Relaxed surfaces of Sc8As3Se5 (I4/mmm)

Miller indices refer to the conventional cell with roughly a = 7.7 Å, c = 10.8 Å. A slab's termination, or an adsorbate's site, needn't be the most stable one. Unless it was free, the lattice is the bulk crystal's, which may come from another functional.

A (110) slab with AsSc4Se3 beyond the crystal's formula (As7Sc20Se13), relaxed in r2SCAN:
40
Lattice="7.7289 0 0 -0.005 7.7289 0 0 0 25.8267" pbc="T T F"
As 0 0 7.246
Se 3.864 0 7.259
Se -0.003 3.864 7.259
Se 3.862 3.864 7.298
Sc 1.882 1.883 7.639
Sc 5.851 1.877 7.626
Sc 5.842 5.846 7.639
Sc 1.873 5.852 7.626
Sc 0 0 10.053
Sc 3.864 0 10.068
Sc -0.003 3.864 10.068
As 1.931 1.933 10.22
Se 5.797 1.93 10.233
Sc 3.862 3.864 10.171
Se 1.926 5.799 10.233
As 5.793 5.796 10.22
Se 0 0 12.913
Se 3.864 0 12.913
Sc 1.967 1.968 12.913
Sc 5.746 1.981 12.913
Se -0.003 3.864 12.913
As 3.862 3.864 12.913
Sc 1.978 5.747 12.913
Sc 5.757 5.761 12.913
As 1.931 1.933 15.607
Se 5.797 1.93 15.593
Se 1.926 5.799 15.593
As 5.793 5.796 15.607
Sc 3.862 3.864 15.655
Sc 0 0 15.773
Sc 3.864 0 15.759
Sc -0.003 3.864 15.759
Sc 1.882 1.883 18.188
Sc 5.851 1.877 18.2
Sc 5.842 5.846 18.188
Sc 1.873 5.852 18.2
Se 3.862 3.864 18.529
As 0 0 18.581
Se 3.864 0 18.568
Se -0.003 3.864 18.568

A (110) slab with Sc8Se6 beyond the crystal's formula (As12Sc40Se26), relaxed in r2SCAN:
78
Lattice="7.7289 0 0 0.01 15.4578 0 0 0 25.8267" pbc="T T F"
Se 3.881 0.008 7.297
Se 7.725 0.006 7.323
Se 0.009 3.824 7.323
As 3.891 3.817 7.317
Se 0.014 7.708 7.33
Se 3.884 7.703 7.304
Se 0.012 11.586 7.281
As 3.882 11.588 7.27
Sc 2.003 9.709 7.639
Sc 1.995 13.495 7.647
Sc 1.997 1.963 7.687
Sc 1.995 5.708 7.686
Sc 5.76 5.665 7.682
Sc 5.764 9.693 7.66
Sc 5.756 13.512 7.656
Sc 5.765 1.957 8.031
Sc 0.036 3.879 10.116
Sc 3.858 3.861 10.101
Sc 3.878 7.692 10.12
Sc 3.885 11.614 10.076
Sc 7.726 11.608 10.096
Sc 0.033 15.433 10.149
Sc 3.841 15.421 10.088
Sc 0.007 7.697 10.198
As 5.806 9.648 10.231
Se 1.945 9.657 10.243
As 1.937 13.526 10.226
Se 5.805 13.536 10.249
Se 1.934 1.924 10.265
As 1.944 5.775 10.263
Se 5.806 5.776 10.268
Se 3.876 0.018 12.881
As 7.71 0.017 12.882
Sc 1.877 1.888 12.903
Sc 5.825 1.916 12.926
Se 0.003 3.864 12.913
Se 3.867 3.864 12.913
Sc 1.909 5.813 12.901
Sc 5.857 5.841 12.924
As 0.024 7.712 12.945
Se 3.858 7.711 12.945
Sc 1.892 9.603 12.929
Sc 5.84 9.616 12.908
Se 0.008 11.593 12.913
Se 3.872 11.593 12.913
Sc 1.904 13.571 12.919
Sc 5.852 13.583 12.898
Sc 7.727 0.032 15.628
Se 1.928 1.953 15.558
As 5.79 1.953 15.564
Se 5.8 5.805 15.562
Se 1.939 9.651 15.578
As 5.807 9.661 15.601
As 1.938 13.538 15.595
Se 5.799 13.529 15.584
Sc 3.856 0.037 15.707
Sc 3.876 3.868 15.726
Sc 7.698 3.85 15.711
Sc 3.903 7.766 15.739
Sc 7.711 7.753 15.678
Sc 0.018 11.579 15.731
Sc 3.859 11.573 15.751
Sc 1.969 5.772 17.796
Sc 5.739 2.021 18.141
Sc 1.973 2.064 18.145
Sc 5.737 5.766 18.14
Sc 1.988 9.675 18.17
Sc 5.749 9.692 18.18
Sc 1.98 13.493 18.166
Sc 5.741 13.477 18.188
Se 3.849 0.026 18.523
Se 7.72 0.021 18.497
As 3.843 3.912 18.51
Se 7.725 3.904 18.504
Se 0.009 7.722 18.503
Se 3.853 7.721 18.529
Se 7.732 11.601 18.545
As 3.862 11.599 18.557

A (110) slab with Sc8Se6 beyond the crystal's formula (As12Sc40Se26), relaxed in r2SCAN:
78
Lattice="7.7289 0 0 0.01 15.4578 0 0 0 25.8267" pbc="T T F"
Se 3.854 0.094 7.226
Se 0.003 3.864 7.161
Se 3.88 7.635 7.226
As 3.872 11.593 7.222
Se 0.018 7.735 7.327
Se 0.008 11.593 7.268
Se 7.726 15.452 7.327
Sc 2.017 9.692 7.62
Sc 5.74 9.692 7.631
Sc 2.004 13.495 7.631
Sc 5.727 13.494 7.62
Sc 1.863 1.933 7.653
Sc 5.834 1.951 7.66
Sc 1.9 5.777 7.66
Sc 5.871 5.796 7.653
Sc 3.864 0.015 10.044
Sc 0.003 3.864 9.996
Sc 3.867 3.864 10.013
Sc 3.87 7.714 10.044
Sc 3.872 11.593 10.037
Sc 0.008 11.593 10.066
Sc 7.725 0.02 10.175
Se 1.933 1.935 10.246
As 5.791 1.936 10.229
As 1.942 5.793 10.229
Se 5.801 5.794 10.246
Sc 0.009 7.709 10.175
Se 1.943 9.662 10.23
As 5.803 9.66 10.216
As 1.94 13.527 10.216
Se 5.801 13.525 10.23
Se 3.862 0.004 12.913
Sc 1.876 1.883 12.913
Sc 5.834 1.902 12.913
Se 0.003 3.864 12.913
Se 3.867 3.864 12.913
Sc 1.9 5.827 12.913
Sc 5.858 5.846 12.913
As 0.009 7.732 12.913
Se 3.872 7.725 12.913
Sc 1.896 9.61 12.913
Sc 5.837 9.624 12.913
Se 0.008 11.593 12.913
Se 3.872 11.593 12.913
Sc 1.906 13.562 12.913
Sc 5.848 13.576 12.913
As 7.735 15.455 12.913
Se 1.933 1.935 15.58
As 5.791 1.936 15.598
As 1.942 5.793 15.598
Se 5.801 5.794 15.58
Se 1.943 9.662 15.597
As 5.803 9.66 15.611
As 1.94 13.527 15.611
Se 5.801 13.525 15.597
Sc 7.725 0.02 15.652
Sc 0.009 7.709 15.652
Sc 3.864 0.015 15.783
Sc 0.003 3.864 15.831
Sc 3.867 3.864 15.814
Sc 3.87 7.714 15.783
Sc 0.008 11.593 15.761
Sc 3.872 11.593 15.789
Sc 1.863 1.933 18.174
Sc 5.834 1.951 18.166
Sc 1.9 5.777 18.166
Sc 5.871 5.796 18.174
Sc 2.017 9.692 18.207
Sc 5.74 9.692 18.196
Sc 2.004 13.495 18.196
Sc 5.727 13.494 18.207
Se 0.018 7.735 18.5
Se 7.726 15.452 18.5
Se 3.854 0.094 18.6
Se 3.88 7.635 18.6
Se 0.008 11.593 18.559
As 3.872 11.593 18.605
Se 0.003 3.864 18.666

A (110) slab with As2Sc6Se6 beyond the crystal's formula (As14Sc38Se26), relaxed in r2SCAN:
78
Lattice="7.7289 0 0 0.01 15.4578 0 0 0 25.8267" pbc="T T F"
Se 0.014 7.744 7.318
Se 3.862 7.739 7.298
Se 0.012 11.578 7.276
As 3.859 11.587 7.262
As 3.924 3.914 7.36
Se 7.688 3.928 7.379
Se 3.924 15.406 7.366
Se 7.662 15.369 7.373
Sc 5.763 1.981 7.62
Sc 1.999 5.701 7.638
Sc 5.771 5.781 7.643
Sc 1.98 9.715 7.636
Sc 1.981 13.526 7.626
Sc 5.758 13.456 7.625
Sc 5.756 9.712 7.651
Sc 3.837 0.015 10.1
Se 1.93 1.932 10.146
Sc 3.847 3.842 10.084
Sc 0.018 3.851 10.136
Sc 3.864 7.75 10.13
Sc 0.017 11.572 10.089
Sc 3.861 11.577 10.068
Sc 0.016 0.011 10.154
As 5.794 1.93 10.205
As 1.939 5.799 10.217
Sc 0.012 7.745 10.197
Se 1.94 9.663 10.228
As 5.802 9.662 10.229
As 1.94 13.518 10.211
Se 5.798 13.516 10.244
Se 5.798 5.8 10.253
Se 3.864 -0.001 12.896
Sc 1.876 1.865 12.871
Sc 5.835 1.896 12.907
Se 0.003 3.864 12.913
Se 3.867 3.864 12.913
Sc 1.899 5.833 12.92
As 0.01 7.733 12.934
Se 3.87 7.73 12.931
Sc 1.888 9.627 12.874
Sc 5.843 9.624 12.922
Se 0.008 11.593 12.913
Se 3.872 11.593 12.913
Sc 1.901 13.563 12.905
As 7.734 15.453 12.893
Sc 5.858 5.863 12.956
Sc 5.856 13.559 12.953
Se 1.936 1.929 15.573
As 5.795 1.93 15.61
As 1.94 5.799 15.622
Se 1.946 9.67 15.582
As 5.804 9.669 15.616
As 1.942 13.525 15.598
Se 5.804 13.524 15.599
Sc 7.731 15.442 15.63
Sc 3.887 3.886 15.742
Sc 7.716 3.878 15.691
Se 5.804 5.797 15.681
Sc 3.897 7.714 15.727
Sc 7.718 7.718 15.673
Sc 7.727 11.615 15.738
Sc 3.88 15.437 15.697
Sc 3.883 11.61 15.758
Sc 1.963 1.948 18.184
Sc 5.735 2.028 18.189
Sc 1.97 5.748 18.207
Sc 1.986 9.731 18.202
Sc 5.763 9.661 18.2
Sc 1.988 13.474 18.176
Sc 5.764 13.472 18.191
Se 0.046 3.801 18.448
As 3.81 3.815 18.466
Se 0.082 7.818 18.454
Se 3.82 7.78 18.461
Se 3.882 15.448 18.529
Se 7.73 15.442 18.509
As 3.885 11.6 18.564
Se 7.731 11.608 18.551
